Relaxed structures from a DFT study of the reaction Sn (adatom) + Ge (top layer) → Sn (top layer) + Ge (adatom) (incorporation of an adatom) on clean Si(001)-2×1, with its top layer of Ge

They can include metastable forms and reference structures, such as a clean host or a free molecule. Learned potentials proposed many of the starting structures, and made any amorphous part.

A slab (Ge16H32Si96Sn), relaxed in r2SCAN+rVV10 with the first 64 atoms held:
145
Lattice="15.3748 0 0 0 15.3748 0 0 0 25" pbc="T T F"
H 1.922 0.789 6
H 5.766 0.789 6
H 9.609 0.789 6
H 13.453 0.789 6
H 1.922 3.055 6
H 5.766 3.055 6
H 9.609 3.055 6
H 13.453 3.055 6
H 1.922 4.633 6
H 5.766 4.633 6
H 9.609 4.633 6
H 13.453 4.633 6
H 1.922 6.899 6
H 5.766 6.899 6
H 9.609 6.899 6
H 13.453 6.899 6
H 1.922 8.476 6
H 5.766 8.476 6
H 9.609 8.476 6
H 13.453 8.476 6
H 1.922 10.742 6
H 5.766 10.742 6
H 9.609 10.742 6
H 13.453 10.742 6
H 1.922 12.32 6
H 5.766 12.32 6
H 9.609 12.32 6
H 13.453 12.32 6
H 1.922 14.586 6
H 5.766 14.586 6
H 9.609 14.586 6
H 13.453 14.586 6
Si 1.922 1.922 6.968
Si 5.766 1.922 6.968
Si 9.609 1.922 6.968
Si 13.453 1.922 6.968
Si 1.922 5.766 6.968
Si 5.766 5.766 6.968
Si 9.609 5.766 6.968
Si 13.453 5.766 6.968
Si 1.922 9.609 6.968
Si 5.766 9.609 6.968
Si 9.609 9.609 6.968
Si 13.453 9.609 6.968
Si 1.922 13.453 6.968
Si 5.766 13.453 6.968
Si 9.609 13.453 6.968
Si 13.453 13.453 6.968
Si 0 1.922 8.327
Si 3.844 1.922 8.327
Si 7.687 1.922 8.327
Si 11.531 1.922 8.327
Si 0 5.766 8.327
Si 3.844 5.766 8.327
Si 7.687 5.766 8.327
Si 11.531 5.766 8.327
Si 0 9.609 8.327
Si 3.844 9.609 8.327
Si 7.687 9.609 8.327
Si 11.531 9.609 8.327
Si 0 13.453 8.327
Si 3.844 13.453 8.327
Si 7.687 13.453 8.327
Si 11.531 13.453 8.327
Si 3.892 0 9.683
Si 7.682 0 9.69
Si 11.578 -0.001 9.69
Si 3.857 3.842 9.679
Si 11.548 3.846 9.686
Si 15.326 3.843 9.685
Si 7.651 3.85 9.696
Si 0.002 7.678 9.666
Si 3.898 7.685 9.685
Si 7.673 7.685 9.685
Si 11.566 7.687 9.688
Si 3.847 11.536 9.674
Si 7.634 11.532 9.686
Si 11.54 11.53 9.681
Si 15.328 11.538 9.673
Si 15.351 15.37 9.694
Si 1.902 3.84 10.962
Si 9.605 3.865 10.991
Si 1.948 7.686 10.962
Si 9.616 7.711 10.99
Si 1.894 11.535 10.96
Si 9.585 11.558 10.97
Si 1.942 15.37 10.965
Si 9.637 15.369 10.985
Si 5.788 0.003 11.113
Si 5.739 3.837 11.112
Si 13.43 3.829 11.121
Si 5.793 7.687 11.123
Si 13.491 7.657 11.073
Si 5.724 11.549 11.1
Si 13.436 11.548 11.094
Si 13.464 15.351 11.139
Si 1.924 1.919 12.299
Si 9.617 1.931 12.309
Si 1.931 5.763 12.296
Si 9.631 5.799 12.348
Si 1.902 9.611 12.291
Si 9.537 9.646 12.316
Si 1.917 13.45 12.307
Si 9.641 13.453 12.334
Si 13.484 9.588 12.405
Si 5.771 1.92 12.515
Si 13.454 1.909 12.52
Si 5.761 5.751 12.509
Si 13.48 5.758 12.507
Si 5.722 9.632 12.485
Si 5.767 13.463 12.509
Si 13.419 13.429 12.554
Si 11.481 9.523 13.612
Si 3.774 1.795 13.79
Si 11.465 1.771 13.806
Si 0.078 2.036 13.791
Si 7.769 2.029 13.793
Si 7.747 5.537 13.785
Si 0.088 5.621 13.792
Si 3.772 5.897 13.795
Si 11.519 5.871 13.838
Si 3.745 9.497 13.776
Si 0.04 9.726 13.772
Si 7.675 9.913 13.774
Si 0.06 13.308 13.795
Si 7.765 13.344 13.78
Si 3.773 13.588 13.793
Si 11.425 13.467 13.867
Ge 2.91 3.844 14.603
Ge 10.602 3.813 14.645
Ge 0.921 7.686 14.59
Ge 2.893 11.544 14.602
Ge 0.932 15.356 14.604
Ge 8.643 15.368 14.594
Sn 8.502 7.746 14.785
Ge 10.693 11.479 15.073
Ge 11.119 7.76 15.341
Ge 3.317 0.003 15.404
Ge 0.528 3.829 15.408
Ge 8.208 3.79 15.425
Ge 3.308 7.703 15.396
Ge 0.495 11.507 15.398
Ge 8.155 11.604 15.435
Ge 11.01 15.343 15.411
Ge 12.425 9.94 15.886

A slab (Ge16H32Si96Sn), relaxed in r2SCAN+rVV10 with the first 64 atoms held:
145
Lattice="15.3748 0 0 0 15.3748 0 0 0 25" pbc="T T F"
H 1.922 0.789 6
H 5.766 0.789 6
H 9.609 0.789 6
H 13.453 0.789 6
H 1.922 3.055 6
H 5.766 3.055 6
H 9.609 3.055 6
H 13.453 3.055 6
H 1.922 4.633 6
H 5.766 4.633 6
H 9.609 4.633 6
H 13.453 4.633 6
H 1.922 6.899 6
H 5.766 6.899 6
H 9.609 6.899 6
H 13.453 6.899 6
H 1.922 8.476 6
H 5.766 8.476 6
H 9.609 8.476 6
H 13.453 8.476 6
H 1.922 10.742 6
H 5.766 10.742 6
H 9.609 10.742 6
H 13.453 10.742 6
H 1.922 12.32 6
H 5.766 12.32 6
H 9.609 12.32 6
H 13.453 12.32 6
H 1.922 14.586 6
H 5.766 14.586 6
H 9.609 14.586 6
H 13.453 14.586 6
Si 1.922 1.922 6.968
Si 5.766 1.922 6.968
Si 9.609 1.922 6.968
Si 13.453 1.922 6.968
Si 1.922 5.766 6.968
Si 5.766 5.766 6.968
Si 9.609 5.766 6.968
Si 13.453 5.766 6.968
Si 1.922 9.609 6.968
Si 5.766 9.609 6.968
Si 9.609 9.609 6.968
Si 13.453 9.609 6.968
Si 1.922 13.453 6.968
Si 5.766 13.453 6.968
Si 9.609 13.453 6.968
Si 13.453 13.453 6.968
Si 0 1.922 8.327
Si 3.844 1.922 8.327
Si 7.687 1.922 8.327
Si 11.531 1.922 8.327
Si 0 5.766 8.327
Si 3.844 5.766 8.327
Si 7.687 5.766 8.327
Si 11.531 5.766 8.327
Si 0 9.609 8.327
Si 3.844 9.609 8.327
Si 7.687 9.609 8.327
Si 11.531 9.609 8.327
Si 0 13.453 8.327
Si 3.844 13.453 8.327
Si 7.687 13.453 8.327
Si 11.531 13.453 8.327
Si 3.857 0.002 9.686
Si 7.631 -0.001 9.679
Si 15.323 0.001 9.685
Si 3.897 3.841 9.684
Si 7.673 3.846 9.686
Si 11.568 3.844 9.691
Si 15.364 3.841 9.683
Si 3.863 7.688 9.68
Si 7.648 7.685 9.69
Si 11.545 7.687 9.682
Si 15.336 7.691 9.675
Si 3.887 11.536 9.676
Si 7.679 11.528 9.691
Si 11.572 11.53 9.693
Si 15.357 11.533 9.684
Si 11.547 15.371 9.675
Si 9.588 15.363 10.941
Si 1.897 0.003 10.965
Si 1.947 3.843 10.964
Si 9.621 3.847 10.985
Si 1.906 7.69 10.959
Si 9.599 7.658 10.98
Si 1.941 11.535 10.961
Si 9.631 11.505 10.999
Si 5.741 0.011 11.124
Si 13.425 0.001 11.117
Si 5.79 3.844 11.121
Si 13.475 3.84 11.11
Si 5.745 7.694 11.113
Si 13.441 7.706 11.094
Si 5.779 11.547 11.102
Si 13.472 11.539 11.121
Si 1.923 1.924 12.304
Si 9.573 1.902 12.277
Si 1.933 5.769 12.295
Si 9.589 5.756 12.345
Si 1.919 9.612 12.295
Si 9.599 9.561 12.337
Si 1.914 13.456 12.3
Si 9.59 13.454 12.305
Si 5.785 1.926 12.533
Si 13.454 1.923 12.517
Si 5.77 5.772 12.503
Si 13.499 5.781 12.465
Si 5.744 9.633 12.486
Si 13.457 9.614 12.509
Si 5.756 13.461 12.509
Si 13.443 13.46 12.52
Si 11.527 5.717 13.738
Si 0.072 1.794 13.799
Si 7.803 1.785 13.804
Si 11.42 1.956 13.753
Si 3.778 2.057 13.795
Si 3.781 5.641 13.784
Si 7.745 5.822 13.802
Si 0.088 5.901 13.783
Si 0.074 9.482 13.787
Si 7.713 9.544 13.776
Si 3.766 9.75 13.785
Si 11.473 9.722 13.806
Si 3.763 13.332 13.79
Si 11.441 13.334 13.795
Si 0.067 13.586 13.795
Si 7.736 13.618 13.804
Ge 2.909 0.009 14.604
Ge 0.936 3.848 14.601
Ge 2.918 7.693 14.593
Ge 0.932 11.534 14.6
Ge 8.604 11.571 14.563
Ge 10.656 7.694 14.694
Ge 10.52 15.339 14.653
Ge 8.205 3.804 14.999
Ge 11.069 3.861 15.163
Ge 0.525 0.001 15.41
Ge 8.138 0.011 15.447
Ge 3.321 3.854 15.403
Ge 0.533 7.691 15.401
Ge 3.314 11.538 15.403
Ge 10.975 11.532 15.384
Sn 8.106 7.696 15.678
Ge 9.473 4.9 16.717
